Relaxed structures from a DFT study of N on O's site at the threading screw (c-type) dislocation in ZnO (P63mc)

They can include metastable forms and reference structures, such as a clean host or a free molecule. Learned potentials proposed many of the starting structures, and made any amorphous part.

The host after the guest has left (336 O and 336 Zn atoms), relaxed in r2SCAN:
672
Lattice="17.7143 -19.567 2.6031 20.9673 19.567 -2.603 0 0 10.4225" pbc="T T T"
O 27.649 12.12 -1.493
O 18.044 12.115 -1.423
O 16.443 14.894 -1.43
O 21.234 12.131 -1.286
O 24.447 12.129 -1.308
O 19.617 14.972 -1.199
Zn 14.752 10.248 -1.079
O 22.841 14.954 -1.131
Zn 16.389 7.487 -0.863
Zn 27.698 10.243 -0.908
Zn 16.375 12.998 -0.887
O 21.218 17.775 -0.887
Zn 26.086 7.441 -0.758
Zn 18 10.245 -0.81
Zn 19.603 7.446 -0.671
Zn 24.464 10.249 -0.718
Zn 21.224 10.251 -0.688
Zn 26.089 13.043 -0.714
Zn 19.606 13.06 -0.677
Zn 17.979 4.66 -0.576
Zn 22.844 7.452 -0.634
Zn 22.846 13.048 -0.615
Zn 17.963 15.856 -0.603
Zn 21.218 4.666 -0.463
Zn 24.473 4.659 -0.494
Zn 21.223 15.843 -0.444
Zn 19.603 1.888 -0.219
Zn 22.836 1.891 -0.192
O 5.135 4.654 -0.126
Zn 21.181 -0.895 0.12
Zn 1.907 0.894 0.066
Zn 5.13 0.889 0.075
Zn 37.374 0.87 0.099
O 8.307 4.777 0.074
Zn 14.585 -0.882 0.187
Zn 24.418 -0.887 0.186
Zn 8.318 0.846 0.177
O 9.768 2.132 0.162
O 29.06 -2.099 0.297
Zn 27.625 -0.802 0.336
O 34.055 4.657 0.254
O 9.993 7.458 0.413
Zn 16.339 -3.657 0.525
Zn 6.735 3.665 0.485
Zn 26.042 -3.67 0.581
O 11.648 4.649 0.596
O 11.597 10.257 0.562
O 30.96 -4.628 0.691
Zn 11.536 1.539 0.746
Zn 30.83 -1.523 0.849
O 30.919 4.624 0.771
Zn 8.283 6.578 0.849
O 13.215 7.468 0.778
Zn 13.124 -3.583 0.858
Zn 9.83 3.926 0.917
O 29.253 7.433 0.936
O 14.81 10.277 0.901
Zn 27.599 -6.577 0.958
Zn 29.139 -3.906 1.035
O 33.072 1.681 1.046
O 8.277 -4.617 1.081
O 32.742 -1.962 1.12
O 29.78 1.824 1.1
O 13.44 1.998 1.075
O 14.829 4.698 1.135
O 16.423 7.472 1.114
O 27.633 10.237 1.069
O 16.403 13.111 1.086
Zn 11.563 -6.494 1.245
O 9.952 -1.718 1.192
Zn 32.589 3.696 1.157
O 27.67 4.591 1.223
Zn 11.54 6.527 1.211
O 26.04 7.426 1.219
O 18.019 10.283 1.167
Zn 30.861 -6.515 1.315
O 19.608 7.442 1.307
O 22.826 7.441 1.346
O 21.22 10.268 1.289
O 24.432 10.266 1.26
O 19.617 13.105 1.299
O 26.038 13.088 1.266
Zn 9.951 -9.318 1.392
O 5.099 -4.617 1.388
O 17.984 4.615 1.403
Zn 30.934 6.506 1.371
Zn 13.141 9.339 1.376
O 22.827 13.087 1.361
O 17.998 15.935 1.367
Zn 9.969 -3.693 1.502
O 21.204 4.626 1.517
O 24.445 4.615 1.489
Zn 29.304 9.309 1.546
Zn 14.738 12.14 1.53
O 21.218 15.901 1.532
Zn 8.347 -6.511 1.611
O 6.712 -1.812 1.563
O 35.675 -1.728 1.638
Zn 29.361 3.655 1.611
Zn 14.752 6.589 1.649
Zn 32.472 -3.819 1.717
O 3.496 -1.808 1.712
O 16.337 1.772 1.668
O 25.992 1.818 1.708
Zn 13.143 3.828 1.653
Zn 27.704 6.503 1.736
Zn 16.365 9.352 1.69
Zn 27.663 12.079 1.745
O 19.561 1.815 1.761
O 22.774 1.83 1.789
Zn 26.063 9.305 1.808
Zn 17.972 12.144 1.806
Zn 16.324 14.961 1.765
Zn 17.967 6.524 1.9
Zn 19.592 9.327 1.879
Zn 22.831 9.327 1.925
Zn 21.207 12.127 1.942
Zn 24.45 12.121 1.922
Zn 6.757 -3.742 1.992
O 1.872 0.983 2.047
Zn 16.326 3.725 1.996
Zn 21.207 6.534 2.016
Zn 24.453 6.529 1.974
Zn 19.575 14.934 2.028
Zn 3.506 -3.734 2.148
O 17.915 -0.99 2.094
O 21.186 -0.975 2.103
O 5.138 0.984 2.062
O 37.255 1.016 2.079
Zn 26.104 3.76 2.109
Zn 22.829 14.912 2.099
O 14.555 -1.047 2.219
O 24.451 -0.974 2.18
Zn 11.069 -0.652 2.243
O 8.358 1.01 2.176
Zn 19.571 3.742 2.19
Zn 22.822 3.756 2.224
Zn 33.949 -0.978 2.276
Zn 8.266 -0.928 2.261
Zn 14.615 0.963 2.29
O 33.697 1.165 2.346
Zn 21.201 17.696 2.344
O 19.599 -14.909 2.417
O 19.569 -3.75 2.378
O 22.821 -3.75 2.415
Zn 5.125 -0.958 2.419
O 27.664 -1.043 2.353
Zn 37.313 -0.94 2.43
Zn 30.358 0.647 2.376
O 16.335 -14.91 2.52
O 16.318 -3.751 2.503
Zn 1.884 -0.951 2.455
Zn 17.936 0.949 2.466
Zn 21.159 0.954 2.518
Zn 24.337 0.965 2.533
O 6.754 3.755 2.475
O 17.971 -12.126 2.624
O 21.215 -12.119 2.592
O 19.589 -9.323 2.638
O 17.964 -6.526 2.613
O 21.2 -6.526 2.564
O 26.065 -3.791 2.573
Zn 27.197 0.755 2.648
O 24.428 -12.081 2.714
O 22.817 -9.312 2.673
O 24.445 -6.547 2.67
O 11.543 1.112 2.684
O 14.732 -12.108 2.824
O 16.356 -9.334 2.755
O 14.724 -6.57 2.816
O 13.076 -3.799 2.845
Zn 19.549 -1.829 2.815
O 30.861 -1.119 2.812
Zn 3.508 1.828 2.779
O 8.348 6.564 2.825
O 26.07 -9.339 2.863
O 27.674 -6.567 2.934
Zn 16.282 -1.804 2.856
Zn 22.794 -1.831 2.858
Zn 6.724 1.824 2.896
Zn 35.698 1.875 2.885
O 9.952 3.847 2.868
Zn 17.992 -15.878 2.987
Zn 21.219 -15.886 2.972
O 13.105 -9.315 3.023
O 29.27 -3.838 2.99
Zn 25.989 -1.898 3.022
O 9.985 9.314 3.015
Zn 17.965 -4.62 3.128
Zn 21.185 -4.625 3.08
O 32.428 3.842 3.129
Zn 5.106 4.63 3.095
Zn 14.764 -15.898 3.156
Zn 19.605 -13.082 3.172
Zn 22.816 -13.085 3.22
O 11.489 -12.108 3.154
Zn 19.591 -7.442 3.233
O 11.489 -6.509 3.224
Zn 24.399 -4.65 3.179
Zn 9.821 1.916 3.201
O 11.6 6.494 3.193
Zn 16.383 -13.077 3.283
Zn 17.996 -10.27 3.299
Zn 21.202 -10.264 3.263
Zn 22.795 -7.437 3.267
O 30.926 -6.489 3.298
Zn 14.771 -4.671 3.319
Zn 24.399 -10.236 3.386
O 9.884 -9.315 3.37
Zn 16.392 -7.455 3.352
Zn 13.192 -1.936 3.406
Zn 29.154 -1.923 3.389
Zn 8.256 4.679 3.381
O 30.834 6.539 3.355
O 13.204 9.291 3.355
Zn 14.776 -10.246 3.491
Zn 26.004 -7.466 3.454
Zn 27.576 -4.689 3.494
O 9.765 -3.842 3.47
Zn 34.17 4.714 3.466
O 29.242 9.325 3.526
O 14.814 12.108 3.506
Zn 13.169 -13.049 3.554
Zn 27.643 -10.241 3.64
Zn 13.167 -7.444 3.649
O 8.248 -6.551 3.59
O 13.137 3.581 3.62
O 29.107 3.792 3.603
O 14.786 6.457 3.623
Zn 9.925 7.444 3.631
O 32.482 -3.572 3.682
Zn 32.365 2.039 3.747
O 27.608 6.544 3.717
O 16.409 9.285 3.666
O 27.631 12.11 3.723
O 16.444 14.937 3.734
Zn 11.558 -10.25 3.811
Zn 29.25 -7.435 3.753
Zn 11.544 -4.622 3.814
Zn 11.475 4.641 3.85
O 26.023 9.319 3.786
Zn 11.537 10.252 3.796
O 18.026 12.109 3.781
Zn 30.812 -4.634 3.939
O 17.998 6.465 3.878
O 19.62 9.29 3.856
O 22.831 9.301 3.903
O 21.237 12.115 3.92
O 24.444 12.138 3.9
Zn 9.948 -7.454 4.012
O 6.679 -3.648 3.98
O 11.345 -1.38 3.96
O 16.366 3.646 3.973
Zn 30.815 4.691 3.972
O 21.213 6.484 3.993
O 24.421 6.48 3.954
Zn 13.121 7.44 4.027
O 19.642 14.926 4.008
O 3.467 -3.673 4.126
O 26.014 3.645 4.099
Zn 14.748 10.242 4.134
O 22.855 14.947 4.078
O 8.184 -0.791 4.241
O 33.985 -0.764 4.247
O 30.613 1.308 4.16
O 19.584 3.679 4.167
O 22.802 3.679 4.203
Zn 29.288 7.474 4.161
Zn 9.558 -2.146 4.336
O 14.599 0.841 4.287
Zn 12.751 1.726 4.347
Zn 14.68 4.61 4.326
Zn 16.345 7.434 4.344
Zn 27.679 10.238 4.312
Zn 16.364 13.042 4.291
O 21.253 17.748 4.324
Zn 8.271 -4.765 4.364
Zn 32.128 -1.707 4.375
O 1.857 -0.885 4.431
O 5.065 -0.876 4.396
O 37.3 -0.866 4.4
O 17.92 0.892 4.441
Zn 17.976 10.236 4.391
O 27.453 0.785 4.533
O 21.162 0.895 4.494
O 24.367 0.885 4.509
Zn 28.831 2.135 4.52
Zn 27.604 4.759 4.48
Zn 19.577 7.441 4.535
Zn 26.039 7.48 4.458
Zn 21.212 10.239 4.521
Zn 24.445 10.263 4.493
Zn 19.603 13.025 4.529
Zn 26.082 13.056 4.497
Zn 5.102 -4.655 4.613
Zn 17.927 4.644 4.637
Zn 22.821 7.453 4.579
Zn 22.839 13.044 4.594
Zn 17.991 15.79 4.611
Zn 21.183 4.665 4.747
Zn 24.424 4.665 4.708
O 16.342 -1.872 4.843
O 19.584 -1.872 4.795
O 22.84 -1.875 4.837
Zn 35.62 -1.841 4.766
O 3.542 1.88 4.758
Zn 16.224 1.859 4.798
Zn 21.232 15.824 4.761
Zn 3.475 -1.88 4.949
Zn 6.681 -1.872 4.885
O 6.836 1.864 4.879
O 35.693 1.909 4.853
O 17.961 -15.802 4.966
O 21.217 -15.815 4.952
O 26.109 -1.89 5
Zn 19.526 1.885 4.986
Zn 22.757 1.892 5.04
O 14.694 -15.78 5.144
O 19.599 -13.034 5.15
O 17.96 -4.644 5.106
O 21.211 -4.648 5.059
O 10.17 1.88 5.132
Zn 25.92 1.921 5.08
O 5.164 4.644 5.077
O 22.836 -13.031 5.2
O 21.215 -10.237 5.241
O 19.593 -7.44 5.211
O 22.834 -7.436 5.245
O 24.467 -4.659 5.161
O 16.35 -13.022 5.262
O 17.986 -10.251 5.276
O 16.38 -7.478 5.328
O 14.787 -4.768 5.298
O 29.446 -1.88 5.321
Zn 17.967 -0.884 5.317
Zn 21.202 -0.896 5.333
Zn 1.913 0.904 5.268
Zn 5.169 0.892 5.288
Zn 37.362 0.9 5.277
O 8.418 4.648 5.35
Zn 17.975 -17.727 5.382
O 24.448 -10.228 5.362
O 26.078 -7.457 5.43
O 13.321 -2.124 5.38
Zn 24.451 -0.893 5.401
Zn 14.771 -0.838 5.402
Zn 8.512 0.884 5.379
Zn 34.166 0.852 5.43
O 34.135 4.785 5.438
O 13.114 -12.985 5.533
O 14.734 -10.219 5.468
O 27.721 -4.666 5.464
O 13.101 -7.449 5.632
Zn 19.591 -3.673 5.613
Zn 22.823 -3.683 5.644
Zn 27.765 -0.95 5.58
O 10.005 7.443 5.61
Zn 16.384 -14.925 5.748
Zn 19.603 -14.937 5.651
O 29.329 -7.462 5.732
Zn 16.36 -3.656 5.716
O 32.606 2.082 5.734
Zn 6.754 3.66 5.716
Zn 21.21 -12.118 5.825
O 11.496 -10.246 5.791
Zn 17.994 -6.474 5.84
Zn 21.206 -6.478 5.799
O 11.445 -4.639 5.811
Zn 26.047 -3.692 5.834
O 11.636 4.644 5.822
O 11.593 10.239 5.775
Zn 18.005 -12.127 5.858
Zn 19.604 -9.296 5.871
Zn 22.808 -9.29 5.912
Zn 24.43 -6.49 5.908
O 30.955 -4.66 5.909
Zn 14.795 -12.092 6.044
Zn 24.4 -12.1 5.962
Zn 16.408 -9.322 5.991
O 9.878 -7.454 5.995
Zn 11.551 -1.54 5.956
O 30.763 4.686 5.969
Zn 8.336 6.489 6.043
O 13.2 7.439 6.002
Zn 26.034 -9.314 6.096
Zn 14.812 -6.569 6.069
Zn 13.263 -3.916 6.137
Zn 30.759 1.39 6.138
Zn 9.966 3.582 6.059
O 29.221 7.488 6.144
O 14.806 10.241 6.111
Zn 27.653 -6.511 6.154
Zn 29.276 -3.621 6.18
Zn 32.566 4.029 6.245
Zn 13.167 -9.313 6.255
O 8.259 -4.691 6.338
O 9.647 -1.992 6.279
O 14.806 4.612 6.298
O 16.406 7.434 6.319
O 27.64 10.292 6.291
O 16.452 12.987 6.268
Zn 11.557 -12.112 6.392
Zn 11.553 -6.515 6.427
O 32.484 -1.72 6.429
O 13.127 1.715 6.415
Zn 11.523 6.494 6.449
O 26.012 7.477 6.436
O 18.029 10.224 6.368
O 28.952 1.986 6.496
O 27.582 4.703 6.455
O 19.613 7.423 6.514
O 21.229 10.255 6.5
O 24.43 10.284 6.471
O 19.64 13.062 6.509
O 26.055 13.109 6.477
Zn 9.95 -9.32 6.598
Zn 30.851 -6.513 6.556
O 5.103 -4.606 6.592
O 17.984 4.614 6.619
Zn 30.895 6.575 6.592
O 22.823 7.441 6.557
Zn 13.136 9.313 6.586
O 22.842 13.086 6.573
O 18.048 15.861 6.6
Zn 13.114 3.691 6.717
O 21.209 4.617 6.727
O 24.427 4.62 6.688
Zn 14.748 12.106 6.723
O 21.252 15.887 6.742
Zn 32.456 -3.728 6.758
O 35.784 -1.853 6.751
O 16.367 1.814 6.794
Zn 14.737 6.508 6.821
Zn 29.304 9.357 6.768
Zn 8.335 -6.578 6.86
Zn 9.944 -3.822 6.86
O 3.517 -1.807 6.929
O 6.747 -1.766 6.857
Zn 16.362 9.314 6.891
O 19.575 1.815 6.967
O 22.806 1.814 7.017
O 26.016 1.801 7.031
Zn 29.262 3.851 6.998
Zn 27.673 6.594 6.986
Zn 26.07 9.354 7.029
Zn 18.017 12.068 7.021
Zn 16.444 14.776 7.016
Zn 17.965 6.523 7.11
Zn 19.61 9.302 7.092
Zn 22.844 9.323 7.138
Zn 24.473 12.137 7.135
Zn 6.759 -3.718 7.191
O 1.94 0.979 7.249
Zn 16.324 3.744 7.219
Zn 21.212 6.523 7.228
Zn 24.45 6.53 7.188
Zn 21.238 12.107 7.158
Zn 19.641 14.879 7.244
O 17.947 -0.979 7.304
O 21.207 -0.976 7.315
O 5.19 0.995 7.271
O 37.419 0.971 7.254
Zn 26.074 3.76 7.339
Zn 22.868 14.91 7.312
O 17.996 -17.67 7.359
Zn 3.512 -3.733 7.364
Zn 34.165 -1.061 7.393
O 14.726 -1.011 7.403
O 24.469 -0.984 7.384
O 34.311 0.915 7.445
O 8.545 1.052 7.412
Zn 19.575 3.741 7.396
Zn 22.825 3.743 7.442
Zn 8.465 -0.955 7.485
Zn 12.021 0.638 7.464
Zn 14.815 0.927 7.488
O 19.615 -14.91 7.63
O 22.833 -3.754 7.623
O 19.586 -3.746 7.592
O 27.799 -1.038 7.592
Zn 37.343 -0.969 7.625
Zn 5.141 -0.944 7.644
Zn 31.316 -0.731 7.55
Zn 21.276 17.679 7.554
O 16.356 -14.899 7.728
O 16.336 -3.75 7.705
Zn 1.902 -0.952 7.661
Zn 17.948 0.961 7.663
Zn 21.177 0.953 7.727
Zn 27.695 0.954 7.656
O 6.776 3.756 7.695
O 17.987 -12.122 7.835
O 21.233 -12.125 7.804
O 19.601 -9.325 7.849
O 17.976 -6.527 7.82
O 21.212 -6.532 7.777
O 26.076 -3.755 7.812
Zn 24.402 0.947 7.776
O 24.469 -12.129 7.936
O 22.836 -9.326 7.888
O 24.452 -6.538 7.886
O 11.539 -1.124 7.903
O 14.762 -12.064 8.023
O 16.373 -9.32 7.967
O 14.746 -6.559 8.046
Zn 19.576 -1.824 8.032
Zn 3.562 1.836 7.986
Zn 6.818 1.809 8.044
Zn 32.759 1.917 7.963
O 10.017 3.798 8.047
O 8.365 6.572 8.018
O 26.074 -9.349 8.071
O 27.682 -6.583 8.128
O 13.139 -3.845 8.089
Zn 16.36 -1.82 8.13
Zn 22.819 -1.835 8.065
O 31.011 1.098 8.13
Zn 35.923 1.875 8.081
Zn 18.004 -15.877 8.201
Zn 21.238 -15.887 8.181
O 13.11 -9.305 8.234
O 29.313 -3.816 8.164
Zn 26.068 -1.819 8.194
O 9.981 9.315 8.227
Zn 17.985 -4.624 8.329
Zn 21.2 -4.629 8.292
O 32.531 3.792 8.255
Zn 5.13 4.624 8.318
Zn 14.776 -15.866 8.37
Zn 19.617 -13.083 8.384
Zn 22.831 -13.096 8.435
O 11.484 -12.096 8.377
Zn 19.601 -7.445 8.443
O 11.49 -6.489 8.409
Zn 24.417 -4.636 8.4
Zn 13.265 -1.915 8.431
O 11.599 6.509 8.429
Zn 16.393 -13.066 8.489
Zn 18.008 -10.269 8.514
Zn 21.213 -10.269 8.475
Zn 22.81 -7.445 8.477
O 30.914 -6.529 8.535
Zn 8.322 4.673 8.517
Zn 24.418 -10.271 8.59
O 9.885 -9.282 8.58
Zn 16.413 -7.451 8.58
Zn 14.835 -4.673 8.605
Zn 27.615 -4.691 8.63
Zn 9.904 1.938 8.612
O 30.865 6.484 8.567
O 13.205 9.309 8.565
Zn 14.791 -10.214 8.708
Zn 26.012 -7.471 8.654
O 32.638 -3.905 8.721
Zn 29.162 -1.964 8.741
O 13.323 3.839 8.686
Zn 34.224 4.686 8.702
O 29.254 9.296 8.745
O 14.822 12.113 8.706
Zn 13.209 -12.953 8.796
Zn 27.639 -10.265 8.849
O 8.302 -6.453 8.834
O 9.948 -3.581 8.828
O 14.839 6.548 8.802
Zn 13.167 -7.431 8.85
Zn 9.923 7.446 8.853
O 16.427 9.324 8.871
Zn 11.556 -10.225 9.021
Zn 29.236 -7.456 8.975
O 29.309 3.635 8.95
Zn 11.546 4.625 9.022
O 27.658 6.468 8.959
O 26.045 9.296 9.005
Zn 11.533 10.249 9.006
Zn 11.613 -4.634 9.066
Zn 30.849 -4.646 9.113
O 18.018 6.479 9.091
O 19.634 9.294 9.071
O 22.839 9.304 9.116
Zn 9.969 -7.426 9.246
O 6.719 -3.64 9.169
O 11.745 1.37 9.178
O 16.407 3.65 9.208
Zn 30.993 4.628 9.22
O 21.232 6.485 9.206
O 24.442 6.477 9.165
Zn 13.139 7.454 9.219
O 3.502 -3.672 9.342
O 31.04 -1.449 9.253
O 26.062 3.67 9.313
O 34.256 -0.98 9.37
O 19.621 3.68 9.375
O 22.839 3.687 9.419
Zn 29.325 7.436 9.381
Zn 8.402 -4.604 9.532
Zn 10.318 -1.723 9.548
O 8.479 -0.833 9.483
O 14.906 0.791 9.468
Zn 6.739 -7.419 9.557
Zn 32.806 -2.233 9.616
O 1.914 -0.89 9.642
O 5.16 -0.885 9.62
O 37.375 -0.885 9.611
O 18.02 0.881 9.641
Zn 29.631 1.739 9.574
Zn 13.53 2.145 9.556
Zn 14.813 4.766 9.584
O 21.226 0.895 9.704
O 24.47 0.899 9.749
O 27.791 0.877 9.663
Zn 27.747 4.625 9.669
Zn 5.155 -4.633 9.828
Zn 6.854 -1.852 9.989
O 19.556 -1.87 10.013
O 22.818 -1.873 10.048
O 3.516 1.882 9.967
O 6.752 1.881 10.032
Zn 35.815 -1.958 10.095
O 16.261 -1.86 10.114
Zn 34.178 0.74 10.147
Zn 16.402 1.876 10.12
Zn 26.15 1.876 10.126
O 35.724 1.879 10.074
O 17.991 -15.804 10.183
O 21.239 -15.808 10.161
Zn 3.548 -1.876 10.152
O 26.065 -1.862 10.18
O 17.93 -4.638 10.311
O 21.193 -4.645 10.271
O 14.753 -15.782 10.356
O 19.601 -13.023 10.361
O 22.837 -13.037 10.413
O 19.575 -7.432 10.422
O 24.447 -4.654 10.379
O 12.93 -1.878 10.362
O 16.359 -13.009 10.469
O 17.971 -10.229 10.491
O 21.207 -10.234 10.452
O 22.819 -7.436 10.454
Zn 17.925 -0.887 10.533
Zn 18.066 -17.728 10.604
O 24.434 -10.241 10.565
O 26.04 -7.493 10.631
O 16.337 -7.434 10.554
O 27.627 -4.771 10.61
O 14.675 -4.647 10.574
O 14.729 -10.216 10.685
O 13.135 -13.004 10.769
O 13.083 -7.442 10.829
Zn 19.571 -3.674 10.822
Zn 19.629 -14.927 10.861
Zn 22.806 -3.681 10.856
Zn 16.423 -14.906 10.961
Zn 21.216 -12.115 11.036
O 11.495 -10.249 10.998
O 29.314 -7.458 10.958
Zn 21.194 -6.477 11.009
O 11.452 -4.645 11.037
Zn 18.009 -12.109 11.068
Zn 19.599 -9.289 11.083
Zn 22.805 -9.291 11.118
Zn 17.978 -6.466 11.059
Zn 24.418 -6.488 11.112
Zn 24.41 -12.115 11.16
Zn 16.391 -9.289 11.203
O 9.887 -7.448 11.222
Zn 14.809 -12.085 11.271
Zn 26.016 -9.34 11.307
Zn 14.754 -6.487 11.265
Zn 13.162 -9.299 11.467
Zn 11.567 -12.115 11.599
O 17.988 -17.682 12.586
